Relaxed structures from a DFT study of C on Si's site next to Ga on Si's site in SiO2 (P3221)

They can include metastable forms, forms that only their symmetry keeps from distorting, and reference structures, such as a clean host or a free molecule. Many lattices were held, and may come from another functional. Learned potentials proposed many of the starting structures, and made any amorphous part.

A supercell with the defect (1 C, 1 Ga, 48 O and 22 Si atoms, charge -1), relaxed in r2SCAN:
72
Lattice="0 -8.5203 -5.416 0 8.5203 -5.416 9.8384 0 -5.416" pbc="T T T"
O 7.993 0.713 -13.837
O 8.597 3.231 -13.453
O 6.276 -1.195 -13.259
Si 7.165 0.006 -12.654
Si 9.573 4.292 -12.713
Si 9.691 -4.23 -12.642
O 8.768 -3.09 -11.962
O 8.703 5.421 -11.957
O 6.204 1.091 -11.947
O 3.307 -0.614 -11.55
O 8.195 -0.572 -11.553
O 5.713 3.635 -11.531
Si 3.81 -1.985 -10.858
Si 8.691 -1.927 -10.832
Si 6.201 2.267 -10.835
Si 8.654 6.515 -10.746
O 7.396 -5.996 -10.34
O 5.276 -1.746 -10.256
O 7.67 2.522 -10.228
O 2.61 2.468 -10.023
O 2.81 -2.447 -9.672
O 5.161 1.836 -9.679
O 7.708 -2.355 -9.626
O 7.732 5.878 -9.554
Si 8.432 -6.453 -9.169
Si 1.349 -2.265 -9.017
Si 6.217 -2.174 -8.995
Si 3.732 1.992 -8.959
Si 8.68 2.027 -9.043
Si 6.267 6.12 -8.926
O 0.842 -3.646 -8.364
O 5.748 -3.628 -8.438
O 8.213 0.65 -8.428
O 3.303 0.57 -8.336
O 5.816 4.754 -8.18
O 3.87 -5.371 -7.963
O 8.745 3.187 -7.904
O 1.423 -1.17 -7.831
O 6.064 -1.136 -7.808
O 3.827 3.086 -7.778
Si 4.809 -4.245 -7.293
Si 2.374 -0.05 -7.169
Ga 7.117 0.142 -7.074
Si 4.798 4.156 -7.065
O 1.449 -7.351 -6.586
O 3.835 -3.149 -6.613
O 1.411 1.084 -6.555
O 3.853 5.364 -6.552
O 6.044 1.526 -6.482
O 0.723 3.582 -6.225
O 0.8 -4.856 -6.075
O 3.306 -0.665 -5.997
O 8.107 -0.584 -5.751
O 5.566 3.586 -5.737
Si 1.306 2.28 -5.475
Si 1.227 -6.261 -5.413
Si 3.794 -2.087 -5.398
C 6.084 2.314 -5.411
O 2.785 2.551 -4.867
O 0.332 -1.669 -4.823
O 0.324 6.704 -4.753
O 5.235 -1.985 -4.688
O 0.047 -6.725 -4.416
O 2.735 -2.575 -4.278
O 5.316 1.778 -4.335
O 0.323 1.864 -4.275
Si 3.828 2.051 -3.731
Si 1.293 -2.22 -3.648
O 0.678 -3.561 -3.011
O 3.302 0.678 -3.041
O 1.436 -1.088 -2.507
Si 2.379 0.049 -1.864

A supercell with the defect (1 C, 1 Ga, 48 O and 22 Si atoms, charge -1), relaxed in HSE06:
72
Lattice="0 -8.5203 -5.416 0 8.5203 -5.416 9.8384 0 -5.416" pbc="T T T"
O 7.99 0.728 -13.829
O 8.615 3.239 -13.468
O 6.289 -1.192 -13.267
Si 7.172 0.005 -12.654
Si 9.583 4.291 -12.714
Si 9.699 -4.228 -12.642
O 8.78 -3.098 -11.952
O 6.212 1.074 -11.934
O 8.712 5.406 -11.948
O 3.312 -0.628 -11.566
O 8.206 -0.581 -11.567
O 5.726 3.619 -11.55
Si 3.805 -1.99 -10.861
Si 8.69 -1.93 -10.835
Si 6.196 2.257 -10.836
Si 8.647 6.503 -10.745
O 7.375 -5.989 -10.319
O 5.261 -1.745 -10.247
O 7.653 2.513 -10.213
O 2.584 2.466 -10.001
O 2.794 -2.444 -9.687
O 5.137 1.842 -9.698
O 7.696 -2.347 -9.641
O 7.717 5.869 -9.565
Si 8.426 -6.447 -9.171
Si 1.344 -2.259 -9.018
Si 6.214 -2.162 -8.999
Si 3.723 1.998 -8.959
Si 8.677 2.034 -9.039
Si 6.264 6.12 -8.924
O 5.755 -3.61 -8.429
O 8.226 0.669 -8.401
O 0.854 -3.633 -8.349
O 3.307 0.581 -8.326
O 5.821 4.762 -8.166
O 3.885 -5.359 -7.978
O 8.753 3.204 -7.918
O 1.428 -1.157 -7.843
O 6.077 -1.115 -7.824
O 3.838 3.092 -7.785
Si 4.822 -4.245 -7.295
Si 2.38 -0.051 -7.169
Ga 7.125 0.144 -7.069
Si 4.805 4.153 -7.062
O 1.462 -7.36 -6.575
O 3.85 -3.163 -6.6
O 1.421 1.073 -6.543
O 6.063 1.52 -6.471
O 3.86 5.353 -6.543
O 0.73 3.568 -6.239
O 0.801 -4.872 -6.083
O 3.31 -0.682 -6.009
O 8.099 -0.605 -5.761
O 5.568 3.571 -5.743
Si 1.304 2.275 -5.475
Si 1.218 -6.27 -5.411
Si 3.792 -2.095 -5.397
C 6.082 2.311 -5.406
O 2.774 2.552 -4.858
O 0.322 -1.669 -4.814
O 5.22 -1.987 -4.671
O 0.307 6.7 -4.74
O 0.026 -6.734 -4.435
O 5.304 1.777 -4.352
O 2.722 -2.576 -4.289
O 0.309 1.868 -4.287
Si 3.828 2.058 -3.735
Si 1.292 -2.212 -3.648
O 0.686 -3.546 -2.998
O 3.307 0.694 -3.033
O 1.445 -1.074 -2.521
Si 2.387 0.051 -1.867

A supercell with the defect (1 C, 1 Ga, 48 O and 22 Si atoms, charge -1), relaxed in PBEsol:
72
Lattice="0 -8.5203 -5.416 0 8.5203 -5.416 9.8384 0 -5.416" pbc="T T T"
O 7.998 0.691 -13.847
O 8.575 3.224 -13.443
O 6.263 -1.209 -13.238
Si 9.561 4.294 -12.712
Si 9.68 -4.226 -12.647
Si 7.159 0.006 -12.649
O 8.749 -3.076 -11.977
O 6.186 1.106 -11.964
O 8.686 5.443 -11.979
O 3.31 -0.591 -11.532
O 8.193 -0.548 -11.528
O 5.707 3.658 -11.509
Si 3.822 -1.974 -10.853
Si 8.693 -1.92 -10.827
Si 6.206 2.274 -10.833
Si 8.657 6.533 -10.752
O 7.404 -5.999 -10.359
O 5.297 -1.722 -10.256
O 7.69 2.532 -10.244
O 2.63 2.479 -10.044
O 2.827 -2.456 -9.659
O 5.183 1.825 -9.657
O 7.726 -2.364 -9.604
O 7.754 5.877 -9.545
Si 8.431 -6.46 -9.172
Si 1.349 -2.269 -9.024
Si 6.223 -2.173 -8.982
Si 3.735 1.988 -8.96
Si 8.677 2.014 -9.038
Si 6.275 6.114 -8.927
O 5.746 -3.643 -8.453
O 0.828 -3.664 -8.394
O 3.295 0.552 -8.352
O 8.193 0.626 -8.44
O 5.824 4.73 -8.197
O 3.861 -5.388 -7.948
O 8.725 3.17 -7.883
O 1.403 -1.184 -7.816
O 6.055 -1.149 -7.773
O 3.806 3.082 -7.767
Si 4.802 -4.244 -7.291
Si 2.362 -0.051 -7.169
Ga 7.109 0.144 -7.07
Si 4.799 4.152 -7.066
O 1.435 -7.336 -6.61
O 3.815 -3.137 -6.629
O 1.389 1.095 -6.572
O 3.86 5.379 -6.563
O 6.037 1.534 -6.5
O 0.707 3.6 -6.2
O 0.803 -4.829 -6.066
O 3.301 -0.645 -5.982
O 8.104 -0.553 -5.74
O 5.564 3.588 -5.724
Si 1.302 2.283 -5.469
Si 1.231 -6.249 -5.42
Si 3.799 -2.079 -5.399
C 6.087 2.312 -5.416
O 2.795 2.561 -4.879
O 0.351 -1.664 -4.835
O 0.343 6.724 -4.779
O 5.255 -1.973 -4.703
O 0.059 -6.728 -4.407
O 2.756 -2.587 -4.261
O 0.336 1.845 -4.252
O 5.331 1.764 -4.337
Si 3.834 2.043 -3.736
Si 1.3 -2.23 -3.646
O 3.304 0.655 -3.061
O 0.68 -3.586 -3.026
O 1.424 -1.105 -2.486
Si 2.376 0.049 -1.866

A supercell with the defect (1 C, 1 Ga, 48 O and 22 Si atoms, charge -1), relaxed in RPBE:
72
Lattice="0 -8.5203 -5.416 0 8.5203 -5.416 9.8384 0 -5.416" pbc="T T T"
O 8.021 0.67 -13.85
O 8.569 3.211 -13.417
O 6.248 -1.203 -13.237
Si 9.563 4.295 -12.706
Si 9.666 -4.233 -12.645
Si 7.158 0.009 -12.647
O 8.724 -3.078 -11.985
O 6.18 1.125 -11.982
O 8.674 5.46 -12.001
O 3.295 -0.577 -11.507
O 8.184 -0.542 -11.508
O 5.688 3.676 -11.479
Si 3.818 -1.974 -10.849
Si 8.687 -1.927 -10.82
Si 6.213 2.281 -10.83
Si 8.672 6.547 -10.762
O 7.437 -5.992 -10.37
O 5.307 -1.726 -10.268
O 7.711 2.548 -10.263
O 2.672 2.495 -10.086
O 2.844 -2.477 -9.638
O 7.731 -2.389 -9.587
O 5.215 1.802 -9.635
O 7.767 5.889 -9.547
Si 8.451 -6.467 -9.164
Si 1.35 -2.279 -9.025
Si 6.216 -2.196 -8.979
Si 3.746 1.984 -8.971
Si 8.683 2.004 -9.046
Si 6.276 6.127 -8.942
O 5.727 -3.672 -8.454
O 8.191 0.601 -8.48
O 0.816 -3.681 -8.406
O 3.278 0.545 -8.378
O 5.817 4.731 -8.224
O 3.826 -5.408 -7.915
O 8.712 3.146 -7.866
O 1.376 -1.187 -7.814
O 6.031 -1.174 -7.763
O 3.795 3.081 -7.77
Si 4.776 -4.25 -7.278
Si 2.34 -0.042 -7.181
Ga 7.106 0.137 -7.081
Si 4.794 4.161 -7.077
O 1.413 -7.327 -6.625
O 3.785 -3.129 -6.631
O 1.364 1.118 -6.599
O 3.839 5.389 -6.58
O 6.018 1.534 -6.493
O 0.712 3.632 -6.168
O 0.799 -4.811 -6.052
O 3.285 -0.621 -5.981
O 8.139 -0.525 -5.74
O 5.581 3.615 -5.73
Si 1.307 2.291 -5.468
Si 1.244 -6.24 -5.421
Si 3.796 -2.06 -5.402
C 6.098 2.324 -5.414
O 2.811 2.558 -4.885
O 0.357 -1.67 -4.839
O 0.371 6.725 -4.804
O 5.269 -1.94 -4.731
O 0.1 -6.73 -4.374
O 5.351 1.783 -4.303
O 2.776 -2.577 -4.238
O 0.356 1.831 -4.24
Si 3.833 2.033 -3.722
Si 1.302 -2.239 -3.639
O 3.303 0.626 -3.066
O 0.694 -3.615 -3.034
O 1.397 -1.117 -2.464
Si 2.361 0.043 -1.86
